Relaxed structures: MgCl2 on ZrNI

In the stack, the two sheets are strained by up to about 3% to share a cell.

The stack (Cl14I14Mg7N14Zr14), relaxed in r2SCAN+rVV10:
63
Lattice="9.7211 0 0 4.8605 8.4187 0 0 0 27.3321" pbc="T T F"
I 2.083 0.4 6.968
I 8.333 1.603 6.968
I 4.861 2.806 6.968
I 11.11 4.009 6.968
I 7.638 5.211 6.968
I 4.166 6.414 6.968
I 10.415 7.616 6.968
Zr 0 0 9.185
Zr 6.249 1.202 9.185
Zr 2.778 2.405 9.185
Zr 9.027 3.608 9.184
Zr 5.555 4.81 9.185
Zr 11.804 6.013 9.184
Zr 8.333 7.216 9.184
N 4.166 0.801 9.601
N 10.415 2.004 9.6
N 6.944 3.207 9.601
N 3.471 4.409 9.601
N 9.721 5.612 9.6
N 6.249 6.815 9.601
N 12.499 8.017 9.6
N 6.25 1.202 11.35
N 2.776 2.405 11.351
N 9.027 3.609 11.351
N 5.555 4.811 11.351
N 11.804 6.011 11.351
N 8.334 7.215 11.351
N 4.86 8.418 11.353
Zr 4.167 0.801 11.768
Zr 10.414 2.004 11.768
Zr 6.944 3.208 11.768
Zr 3.471 4.409 11.768
Zr 9.721 5.612 11.769
Zr 6.25 6.816 11.769
Zr 12.499 8.016 11.768
I 2.084 0.396 13.989
I 8.334 1.609 13.983
I 4.857 2.804 13.97
I 11.108 4.006 13.991
I 7.635 5.214 13.988
I 4.165 6.414 13.991
I 10.422 7.616 13.983
Cl 7.944 0.565 17.608
Cl 1.698 1.778 17.605
Cl 5.175 2.976 17.622
Cl 8.647 4.176 17.604
Cl 12.114 5.386 17.598
Cl 5.869 6.584 17.6
Cl 9.329 7.788 17.604
Mg 0.302 0.166 18.965
Mg 3.786 1.36 18.966
Mg 7.258 2.588 18.971
Mg 10.734 3.784 18.965
Mg 4.469 4.978 18.956
Mg 7.945 6.192 18.966
Mg 11.417 7.396 18.958
Cl 5.866 0.969 20.314
Cl 9.337 2.174 20.313
Cl 3.088 3.376 20.313
Cl 6.56 4.583 20.312
Cl 10.032 5.784 20.311
Cl 13.502 6.984 20.312
Cl 7.252 8.187 20.314
